Relaxed surfaces of PmIr2P2 (P4/nmm)

Miller indices refer to the conventional cell with roughly a = 4.2 Å, c = 9.6 Å. A slab's termination, or an adsorbate's site, needn't be the most stable one. Unless it was free, the lattice is the bulk crystal's, which may come from another functional.

A (110) slab (12 Ir, 12 P and 6 Pm atoms), relaxed in RPBE:
30
Lattice="5.9172 0 0 0 9.6742 0 0 0 24.3558" pbc="T T F"
Ir 2.959 3.378 7.744
P 2.959 1.143 7.865
Pm 0 2.337 7.899
P 1.53 4.804 8.993
P 4.387 4.804 8.993
Ir 1.548 0.111 9.396
Ir 4.37 0.111 9.396
Ir 0 3.746 10.613
Ir 2.959 5.894 10.606
Pm 0 7.095 10.586
P 0 1.302 10.728
Pm 2.959 2.57 10.729
P 2.959 8.316 10.746
Ir 1.486 0 12.178
Ir 4.431 0 12.178
P 1.459 4.837 12.178
P 4.458 4.837 12.178
P 2.959 1.358 13.61
Pm 2.959 7.105 13.627
P 0 8.372 13.628
Ir 0 5.928 13.743
Pm 0 2.579 13.77
Ir 2.959 3.78 13.75
Ir 1.548 9.564 14.96
Ir 4.37 9.564 14.96
P 1.53 4.87 15.363
P 4.387 4.87 15.363
Pm 0 7.337 16.456
P 2.959 8.531 16.491
Ir 2.959 6.296 16.612

A (110) slab with H added as an adsorbate (1 H, 24 Ir, 24 P and 12 Pm atoms), relaxed in RPBE with the first 34 atoms held:
61
Lattice="5.9172 9.6742 0 -5.9172 9.6742 0 0 0 24.3558" pbc="T T F"
Ir -2.959 13.052 6.494
Ir 2.959 13.052 6.494
Pm 0 2.337 6.649
P -2.959 10.818 6.615
P 2.959 10.818 6.615
Pm 0 12.011 6.649
P -1.53 4.804 7.743
P 1.53 4.804 7.743
P -1.53 14.478 7.743
P 1.53 14.478 7.743
Ir -4.37 9.785 8.146
Ir -1.548 9.785 8.146
Ir 1.548 9.785 8.146
Ir 4.37 9.785 8.146
Pm 0 7.095 9.336
Pm 0 16.769 9.336
Ir 0 3.746 9.363
Ir -2.959 5.894 9.356
Ir 2.959 5.894 9.356
Ir 0 13.42 9.363
P 0 1.302 9.478
P -2.959 8.316 9.496
P 2.959 8.316 9.496
P 0 10.976 9.478
Pm -2.959 12.244 9.479
Pm 2.959 12.244 9.479
P -1.459 4.837 10.928
P 1.459 4.837 10.928
Ir -4.431 9.674 10.928
Ir -1.486 9.674 10.928
Ir 1.486 9.674 10.928
Ir 4.431 9.674 10.928
P -1.459 14.511 10.928
P 1.459 14.511 10.928
Pm -2.959 7.112 12.379
Pm 2.952 7.09 12.352
P -0.003 8.375 12.389
P -2.961 11.03 12.365
P 2.958 11.036 12.365
P 0.007 18.036 12.373
Pm -0.001 2.587 12.523
Ir -0.003 5.933 12.488
Pm -0.005 12.27 12.522
Ir -2.958 13.457 12.505
Ir 2.962 13.462 12.498
Ir -0.001 15.605 12.478
Ir -4.384 9.571 13.709
Ir -1.551 9.574 13.715
Ir 1.559 9.554 13.709
Ir 4.392 9.57 13.691
P -1.525 4.868 14.116
P 1.512 4.852 14.078
P 1.528 14.552 14.099
P -1.584 14.628 14.153
Pm -0.02 7.323 15.237
P -2.976 8.539 15.238
P 3.005 8.51 15.177
Pm -0.031 16.968 15.209
Ir -2.97 6.304 15.349
Ir 2.809 6.292 15.492
H 1.822 6.481 16.819

A (110) slab with H added as an adsorbate (1 H, 24 Ir, 24 P and 12 Pm atoms), relaxed in RPBE with the first 34 atoms held:
61
Lattice="5.9172 9.6742 0 -5.9172 9.6742 0 0 0 24.3558" pbc="T T F"
Ir -2.959 13.052 6.494
Ir 2.959 13.052 6.494
Pm 0 2.337 6.649
P -2.959 10.818 6.615
P 2.959 10.818 6.615
Pm 0 12.011 6.649
P -1.53 4.804 7.743
P 1.53 4.804 7.743
P -1.53 14.478 7.743
P 1.53 14.478 7.743
Ir -4.37 9.785 8.146
Ir -1.548 9.785 8.146
Ir 1.548 9.785 8.146
Ir 4.37 9.785 8.146
Pm 0 7.095 9.336
Pm 0 16.769 9.336
Ir 0 3.746 9.363
Ir -2.959 5.894 9.356
Ir 2.959 5.894 9.356
Ir 0 13.42 9.363
P 0 1.302 9.478
P -2.959 8.316 9.496
P 2.959 8.316 9.496
P 0 10.976 9.478
Pm -2.959 12.244 9.479
Pm 2.959 12.244 9.479
P -1.459 4.837 10.928
P 1.459 4.837 10.928
Ir -4.431 9.674 10.928
Ir -1.486 9.674 10.928
Ir 1.486 9.674 10.928
Ir 4.431 9.674 10.928
P -1.459 14.511 10.928
P 1.459 14.511 10.928
P 0 18.019 12.324
Pm -2.961 7.1 12.366
Pm 2.961 7.1 12.366
P 0 8.38 12.384
P -2.966 11.048 12.35
P 2.966 11.048 12.35
Pm 0 2.595 12.475
Ir 0 5.926 12.49
Pm 0 12.233 12.502
Ir -2.957 13.46 12.502
Ir 2.957 13.46 12.502
Ir 0 15.593 12.498
Ir -1.585 9.553 13.701
Ir 1.585 9.553 13.701
Ir -4.388 9.598 13.752
Ir 4.388 9.598 13.752
P -1.529 4.878 14.109
P 1.529 4.878 14.109
P -1.543 14.553 14.111
P 1.543 14.553 14.111
H 0 0.455 14.597
Pm 0 7.343 15.199
P -2.958 8.507 15.243
P 2.958 8.507 15.243
Pm 0 16.992 15.184
Ir -2.955 6.281 15.383
Ir 2.955 6.281 15.383

A (110) slab with N added as an adsorbate (24 Ir, 1 N, 24 P and 12 Pm atoms), relaxed in RPBE with the first 34 atoms held:
61
Lattice="5.9172 9.6742 0 -5.9172 9.6742 0 0 0 24.3558" pbc="T T F"
Ir -2.959 13.052 6.494
Ir 2.959 13.052 6.494
Pm 0 2.337 6.649
P -2.959 10.818 6.615
P 2.959 10.818 6.615
Pm 0 12.011 6.649
P -1.53 4.804 7.743
P 1.53 4.804 7.743
P -1.53 14.478 7.743
P 1.53 14.478 7.743
Ir -4.37 9.785 8.146
Ir -1.548 9.785 8.146
Ir 1.548 9.785 8.146
Ir 4.37 9.785 8.146
Pm 0 7.095 9.336
Pm 0 16.769 9.336
Ir 0 3.746 9.363
Ir -2.959 5.894 9.356
Ir 2.959 5.894 9.356
Ir 0 13.42 9.363
P 0 1.302 9.478
P -2.959 8.316 9.496
P 2.959 8.316 9.496
P 0 10.976 9.478
Pm -2.959 12.244 9.479
Pm 2.959 12.244 9.479
P -1.459 4.837 10.928
P 1.459 4.837 10.928
Ir -4.431 9.674 10.928
Ir -1.486 9.674 10.928
Ir 1.486 9.674 10.928
Ir 4.431 9.674 10.928
P -1.459 14.511 10.928
P 1.459 14.511 10.928
P 0 17.831 11.965
P 0 8.285 12.292
P -2.859 11.104 12.314
P 2.859 11.104 12.314
Pm -2.976 7.166 12.383
Pm 2.976 7.166 12.384
Pm 0 2.566 12.474
Ir 0 5.913 12.488
Pm 0 12.264 12.482
Ir -2.941 13.492 12.519
Ir 2.941 13.492 12.519
Ir 0 15.563 12.484
Ir -1.391 9.556 13.671
Ir 1.39 9.556 13.671
Ir -4.096 9.936 13.882
Ir 4.095 9.936 13.882
P -1.575 4.941 14.107
P 1.574 4.941 14.107
P -1.515 14.586 14.127
P 1.515 14.586 14.127
N 0 0.502 14.21
Pm 0 17.322 14.987
Pm 0 7.301 15.218
P -2.78 8.614 15.237
P 2.78 8.614 15.237
Ir -3.032 6.397 15.332
Ir 3.032 6.397 15.332

A (110) slab with N added as an adsorbate (24 Ir, 1 N, 24 P and 12 Pm atoms), relaxed in RPBE with the first 34 atoms held:
61
Lattice="5.9172 9.6742 0 -5.9172 9.6742 0 0 0 24.3558" pbc="T T F"
Ir -2.959 13.052 6.494
Ir 2.959 13.052 6.494
Pm 0 2.337 6.649
P -2.959 10.818 6.615
P 2.959 10.818 6.615
Pm 0 12.011 6.649
P -1.53 4.804 7.743
P 1.53 4.804 7.743
P -1.53 14.478 7.743
P 1.53 14.478 7.743
Ir -4.37 9.785 8.146
Ir -1.548 9.785 8.146
Ir 1.548 9.785 8.146
Ir 4.37 9.785 8.146
Pm 0 7.095 9.336
Pm 0 16.769 9.336
Ir 0 3.746 9.363
Ir -2.959 5.894 9.356
Ir 2.959 5.894 9.356
Ir 0 13.42 9.363
P 0 1.302 9.478
P -2.959 8.316 9.496
P 2.959 8.316 9.496
P 0 10.976 9.478
Pm -2.959 12.244 9.479
Pm 2.959 12.244 9.479
P -1.459 4.837 10.928
P 1.459 4.837 10.928
Ir -4.431 9.674 10.928
Ir -1.486 9.674 10.928
Ir 1.486 9.674 10.928
Ir 4.431 9.674 10.928
P -1.459 14.511 10.928
P 1.459 14.511 10.928
Pm -2.951 7.108 12.392
Pm 2.954 7.105 12.369
P -0.011 8.405 12.395
P -2.952 11.024 12.351
P 2.974 11.029 12.352
P 0.011 18.026 12.37
Pm -0.004 2.58 12.501
Ir -0.014 5.949 12.492
Pm -0.02 12.203 12.49
Ir -2.964 13.442 12.5
Ir 2.951 13.446 12.493
Ir -0.005 15.593 12.489
Ir -4.327 9.492 13.724
Ir 4.403 9.535 13.705
Ir 1.597 9.556 13.697
Ir -1.508 9.68 13.7
P -1.53 4.863 14.113
P 1.534 4.89 14.092
P -1.563 14.545 14.098
P 1.482 14.508 14.082
Pm -0.071 16.948 15.227
Pm -0.021 7.391 15.269
P 2.977 8.535 15.253
Ir -3.008 6.161 15.391
Ir 2.946 6.3 15.373
P -3.209 8.395 15.448
N -1.679 9.07 15.617

A (110) slab with N added as an adsorbate (24 Ir, 1 N, 24 P and 12 Pm atoms), relaxed in RPBE with the first 34 atoms held:
61
Lattice="5.9172 9.6742 0 -5.9172 9.6742 0 0 0 24.3558" pbc="T T F"
Ir -2.959 13.052 6.494
Ir 2.959 13.052 6.494
Pm 0 2.337 6.649
P -2.959 10.818 6.615
P 2.959 10.818 6.615
Pm 0 12.011 6.649
P -1.53 4.804 7.743
P 1.53 4.804 7.743
P -1.53 14.478 7.743
P 1.53 14.478 7.743
Ir -4.37 9.785 8.146
Ir -1.548 9.785 8.146
Ir 1.548 9.785 8.146
Ir 4.37 9.785 8.146
Pm 0 7.095 9.336
Pm 0 16.769 9.336
Ir 0 3.746 9.363
Ir -2.959 5.894 9.356
Ir 2.959 5.894 9.356
Ir 0 13.42 9.363
P 0 1.302 9.478
P -2.959 8.316 9.496
P 2.959 8.316 9.496
P 0 10.976 9.478
Pm -2.959 12.244 9.479
Pm 2.959 12.244 9.479
P -1.459 4.837 10.928
P 1.459 4.837 10.928
Ir -4.431 9.674 10.928
Ir -1.486 9.674 10.928
Ir 1.486 9.674 10.928
Ir 4.431 9.674 10.928
P -1.459 14.511 10.928
P 1.459 14.511 10.928
Pm -2.967 7.103 12.374
Pm 2.967 7.103 12.374
P 0 8.396 12.374
P -2.973 11.023 12.386
P 2.973 11.023 12.386
P 0 18.04 12.384
Ir 0 5.978 12.459
Pm 0 12.283 12.536
Ir -3.005 13.461 12.508
Ir 3.005 13.461 12.508
Ir 0 15.612 12.487
Pm 0 2.543 12.579
Ir -4.363 9.528 13.731
Ir 4.363 9.528 13.731
Ir -1.541 9.569 13.713
Ir 1.541 9.569 13.713
P -1.383 4.837 14.102
P 1.383 4.837 14.102
P -1.508 14.516 14.105
P 1.508 14.516 14.105
N 0 3.945 14.728
Pm 0 7.381 15.235
P -2.933 8.484 15.239
P 2.933 8.484 15.239
Pm 0 16.952 15.226
Ir -2.912 6.23 15.293
Ir 2.912 6.23 15.293

A (110) slab with N added as an adsorbate (24 Ir, 1 N, 24 P and 12 Pm atoms), relaxed in RPBE with the first 34 atoms held:
61
Lattice="5.9172 9.6742 0 -5.9172 9.6742 0 0 0 24.3558" pbc="T T F"
Ir -2.959 13.052 6.494
Ir 2.959 13.052 6.494
Pm 0 2.337 6.649
P -2.959 10.818 6.615
P 2.959 10.818 6.615
Pm 0 12.011 6.649
P -1.53 4.804 7.743
P 1.53 4.804 7.743
P -1.53 14.478 7.743
P 1.53 14.478 7.743
Ir -4.37 9.785 8.146
Ir -1.548 9.785 8.146
Ir 1.548 9.785 8.146
Ir 4.37 9.785 8.146
Pm 0 7.095 9.336
Pm 0 16.769 9.336
Ir 0 3.746 9.363
Ir -2.959 5.894 9.356
Ir 2.959 5.894 9.356
Ir 0 13.42 9.363
P 0 1.302 9.478
P -2.959 8.316 9.496
P 2.959 8.316 9.496
P 0 10.976 9.478
Pm -2.959 12.244 9.479
Pm 2.959 12.244 9.479
P -1.459 4.837 10.928
P 1.459 4.837 10.928
Ir -4.431 9.674 10.928
Ir -1.486 9.674 10.928
Ir 1.486 9.674 10.928
Ir 4.431 9.674 10.928
P -1.459 14.511 10.928
P 1.459 14.511 10.928
Pm -2.959 7.112 12.373
Pm 2.959 7.077 12.358
P -0.012 8.367 12.373
P -2.959 11.038 12.368
P 2.959 11.038 12.369
P 0.011 18.041 12.372
Pm 0.007 2.586 12.526
Ir -0.001 5.934 12.479
Pm -0.007 12.261 12.527
Ir -2.958 13.463 12.517
Ir 2.959 13.461 12.494
Ir 0 15.608 12.478
Ir -4.375 9.56 13.711
Ir -1.544 9.561 13.711
Ir 1.532 9.557 13.687
Ir 4.386 9.556 13.688
P -1.535 4.874 14.099
P 1.553 4.912 14.115
P 1.535 14.548 14.098
P -1.553 14.587 14.117
P 2.958 8.412 15.108
Pm -0.012 7.298 15.209
P -2.959 8.537 15.246
Pm 0.009 16.971 15.209
Ir -2.959 6.298 15.35
Ir 2.955 6.161 15.723
N 2.948 5.793 17.393

A (110) slab (24 Ir, 24 P and 12 Pm atoms), relaxed in RPBE with the first 34 atoms held:
60
Lattice="5.9172 9.6742 0 -5.9172 9.6742 0 0 0 24.3558" pbc="T T F"
Ir -2.959 13.052 6.494
Ir 2.959 13.052 6.494
Pm 0 2.337 6.649
P -2.959 10.818 6.615
P 2.959 10.818 6.615
Pm 0 12.011 6.649
P -1.53 4.804 7.743
P 1.53 4.804 7.743
P -1.53 14.478 7.743
P 1.53 14.478 7.743
Ir -4.37 9.785 8.146
Ir -1.548 9.785 8.146
Ir 1.548 9.785 8.146
Ir 4.37 9.785 8.146
Pm 0 7.095 9.336
Pm 0 16.769 9.336
Ir 0 3.746 9.363
Ir -2.959 5.894 9.356
Ir 2.959 5.894 9.356
Ir 0 13.42 9.363
P 0 1.302 9.478
P -2.959 8.316 9.496
P 2.959 8.316 9.496
P 0 10.976 9.478
Pm -2.959 12.244 9.479
Pm 2.959 12.244 9.479
P -1.459 4.837 10.928
P 1.459 4.837 10.928
Ir -4.431 9.674 10.928
Ir -1.486 9.674 10.928
Ir 1.486 9.674 10.928
Ir 4.431 9.674 10.928
P -1.459 14.511 10.928
P 1.459 14.511 10.928
Pm -2.959 7.105 12.378
Pm 2.959 7.105 12.378
P 0 8.374 12.377
P -2.958 11.035 12.358
P 2.958 11.035 12.358
P 0 18.048 12.377
Pm 0 2.579 12.515
Ir 0 5.928 12.492
Pm 0 12.253 12.516
Ir -2.959 13.456 12.499
Ir 2.959 13.456 12.499
Ir 0 15.603 12.492
Ir -4.369 9.566 13.71
Ir -1.548 9.565 13.71
Ir 1.548 9.565 13.71
Ir 4.369 9.566 13.71
P -1.533 4.873 14.113
P 1.533 4.873 14.113
P -1.533 14.547 14.113
P 1.533 14.547 14.113
Pm 0 7.341 15.204
P -2.958 8.535 15.244
P 2.958 8.535 15.244
Pm 0 17.016 15.204
Ir -2.959 6.301 15.363
Ir 2.959 6.301 15.363
